Relaxed structures: F-43m InAs(100) on Ima2 Sr2In2O5(100)

2 cells of InAs(100) on 1 of Sr2In2O5(100), with [001] along [001]; the film is strained by −0.5% and −4.4% in the plane and +3.0% along its normal. The learned potential PET-MAD placed the film on the substrate, for up to three pairs of terminations. DFT then relaxed up to 6 Å on each side of the interface, with the rest of the substrate held and the rest of the film rigid, and the same atoms of each slab alone.

The interface (16 As, 28 In, 30 O and 12 Sr atoms), relaxed in r2SCAN+rVV10:
86
Lattice="5.8194 0 0 0 6.0588 0 0 0 61.44" pbc="T T F"
O 2.901 3.75 6.793
In 2.843 5.621 7.128
O 2.644 0.558 8.811
O 5.486 2.569 9.004
Sr 3.045 2.961 9.187
Sr 0.003 0.275 9.483
O 1.442 4.578 10.814
O 4.338 4.659 10.826
In 5.775 3.071 11.015
In 2.863 0.038 11.158
O 1.397 1.531 11.363
O 4.327 1.492 11.444
Sr 2.935 3.174 12.779
Sr 0.026 5.915 12.779
O 5.522 3.508 13.273
O 2.612 5.58 13.273
In 3.099 0.377 15.045
O 5.189 0.711 15.045
O 2.279 2.318 15.045
In 0.189 2.652 15.045
O 5.522 3.508 16.816
O 2.612 5.58 16.816
Sr 2.935 3.174 17.31
Sr 0.026 5.915 17.31
O 4.338 1.479 18.741
O 1.429 1.55 18.741
In 2.86 0 19.008
In 5.77 3.029 19.008
O 1.429 4.509 19.275
O 4.338 4.579 19.275
Sr 0.026 0.144 20.706
Sr 2.935 2.885 20.706
O 2.612 0.479 21.2
O 5.522 2.551 21.2
In 0.189 3.407 22.971
O 2.279 3.741 22.971
O 5.189 5.347 22.971
In 3.099 5.682 22.971
O 2.612 0.479 24.743
O 5.522 2.551 24.743
Sr 0.047 0.169 25.21
Sr 2.925 2.881 25.234
O 4.366 4.64 26.53
O 1.448 4.486 26.842
In 5.727 3.062 26.936
In 2.859 6.054 26.935
O 1.354 1.504 27.119
O 4.255 1.566 27.202
Sr 2.823 3.088 28.649
Sr 5.702 6.018 28.621
O 5.397 3.578 29.123
O 3.167 5.543 29.127
O 1.355 1.522 30.189
In 2.658 0.153 30.965
In 0.057 2.898 30.964
As 4.265 1.529 32.485
As 1.357 4.556 32.5
In 5.717 0.012 34.045
In 2.819 3.048 34.048
As 1.358 1.529 35.603
As 4.269 4.559 35.612
In 2.813 0.014 37.165
In 5.723 3.043 37.165
As 4.268 1.529 38.733
As 1.358 4.558 38.733
In 5.723 0.014 40.3
In 2.813 3.043 40.3
As 1.358 1.529 41.868
As 4.268 4.558 41.868
In 2.813 0.014 43.436
In 5.723 3.043 43.436
As 4.268 1.529 45.003
As 1.358 4.558 45.003
In 5.723 0.014 46.571
In 2.813 3.043 46.571
As 1.358 1.529 48.139
As 4.268 4.558 48.139
In 2.813 0.014 49.707
In 5.723 3.043 49.707
As 4.252 1.529 51.265
As 1.375 4.558 51.266
In 5.72 0.012 52.832
In 2.806 3.037 52.872
As 1.069 1.783 54.495
As 4.558 4.291 54.492
In 2.813 0.007 54.656

The strained slab of F-43m InAs(100) alone (16 As and 16 In atoms), relaxed in r2SCAN+rVV10:
32
Lattice="5.8194 0 0 0 6.0588 0 0 0 35.84" pbc="T T F"
In 5.722 3.046 6.622
As 3.989 1.279 6.858
As 1.635 4.812 6.858
In 5.721 0.016 8.494
In 2.811 3.045 8.532
As 1.345 1.527 10.09
As 4.28 4.56 10.089
In 2.812 0.014 11.647
In 5.722 3.043 11.647
As 4.267 1.528 13.215
As 1.358 4.558 13.215
In 5.722 0.014 14.783
In 2.812 3.043 14.783
As 1.358 1.528 16.351
As 4.267 4.558 16.351
In 2.812 0.014 17.918
In 5.722 3.043 17.918
As 4.267 1.528 19.486
As 1.358 4.558 19.486
In 5.722 0.014 21.054
In 2.812 3.043 21.054
As 1.358 1.528 22.621
As 4.267 4.558 22.621
In 2.812 0.014 24.189
In 5.722 3.043 24.189
As 4.252 1.529 25.748
As 1.375 4.557 25.748
In 5.72 0.011 27.315
In 2.806 3.036 27.355
As 1.068 1.783 28.977
As 4.558 4.29 28.975
In 2.813 0.006 29.139

The interface (16 As, 28 In, 30 O and 12 Sr atoms), relaxed in r2SCAN+rVV10:
86
Lattice="5.8194 0 0 0 6.0588 0 0 0 64" pbc="T T F"
O 2.901 3.75 7.275
In 2.843 5.621 7.609
O 2.644 0.558 9.293
O 5.486 2.569 9.486
Sr 3.045 2.961 9.669
Sr 0.003 0.275 9.965
O 1.442 4.578 11.296
O 4.338 4.659 11.308
In 5.775 3.071 11.497
In 2.863 0.038 11.64
O 1.397 1.531 11.845
O 4.327 1.492 11.926
Sr 2.935 3.174 13.261
Sr 0.026 5.915 13.261
O 5.522 3.508 13.755
O 2.612 5.58 13.755
In 3.099 0.377 15.527
O 5.189 0.711 15.527
O 2.279 2.318 15.527
In 0.189 2.652 15.527
O 5.522 3.508 17.298
O 2.612 5.58 17.298
Sr 2.935 3.174 17.792
Sr 0.026 5.915 17.792
O 4.338 1.479 19.223
O 1.429 1.55 19.223
In 2.86 0 19.49
In 5.77 3.029 19.49
O 1.429 4.509 19.757
O 4.338 4.579 19.757
Sr 0.026 0.144 21.188
Sr 2.935 2.885 21.188
O 2.612 0.479 21.682
O 5.522 2.551 21.682
In 0.189 3.407 23.453
O 2.279 3.741 23.453
O 5.189 5.347 23.453
In 3.099 5.682 23.453
O 2.612 0.479 25.225
O 5.522 2.551 25.225
Sr 0.095 0.166 25.656
Sr 2.893 2.903 25.745
O 4.41 4.704 26.892
O 1.428 4.474 27.336
In 2.899 0.001 27.416
In 5.663 3.079 27.358
O 1.283 1.472 27.625
O 4.157 1.704 27.798
Sr 5.808 6.034 29.143
Sr 2.461 3.057 29.247
O 3.281 5.444 29.454
O 0.014 3.567 29.838
O 1.492 1.258 30.909
As 4.873 2.907 31.207
In 3.246 0.312 31.273
In 0.805 1.804 32.81
In 4.126 4.628 33.129
As 2.706 2.851 34.4
As 0.014 5.994 34.519
In 4.246 1.391 36.011
In 1.395 4.4 36.054
As 5.686 2.942 37.599
As 2.776 5.971 37.599
In 1.321 1.427 39.166
In 4.231 4.457 39.166
As 2.776 2.942 40.734
As 5.686 5.971 40.734
In 4.231 1.427 42.302
In 1.321 4.457 42.302
As 5.686 2.942 43.87
As 2.776 5.971 43.87
In 1.321 1.427 45.437
In 4.231 4.457 45.437
As 2.776 2.942 47.005
As 5.686 5.971 47.005
In 4.231 1.427 48.573
In 1.321 4.457 48.573
As 5.686 2.942 50.141
As 2.776 5.971 50.141
In 1.31 1.446 51.7
In 4.234 4.428 51.702
As 2.772 2.937 53.316
As 5.682 5.969 53.27
In 3.902 1.082 54.799
In 1.648 4.796 54.796
As 2.771 5.97 56.735

The strained slab of F-43m InAs(100) alone (16 As and 16 In atoms), relaxed in r2SCAN+rVV10:
32
Lattice="5.8194 0 0 0 6.0588 0 0 0 40.32" pbc="T T F"
As 5.657 2.944 7.292
In 0.982 1.793 9.222
In 4.551 4.129 9.224
As 5.676 5.989 10.719
As 2.764 2.961 10.77
In 4.216 1.426 12.326
In 1.311 4.491 12.328
As 5.676 2.956 13.889
As 2.766 5.986 13.889
In 1.312 1.442 15.457
In 4.221 4.471 15.457
As 2.766 2.956 17.024
As 5.676 5.986 17.024
In 4.221 1.442 18.592
In 1.312 4.471 18.592
As 5.676 2.956 20.16
As 2.766 5.986 20.16
In 1.312 1.442 21.727
In 4.221 4.471 21.727
As 2.766 2.956 23.295
As 5.676 5.986 23.295
In 4.221 1.442 24.863
In 1.312 4.471 24.863
As 5.676 2.956 26.431
As 2.766 5.986 26.431
In 1.3 1.46 27.99
In 4.224 4.443 27.992
As 2.763 2.951 29.606
As 5.673 5.983 29.56
In 3.892 1.097 31.089
In 1.639 4.811 31.086
As 2.761 5.984 33.025
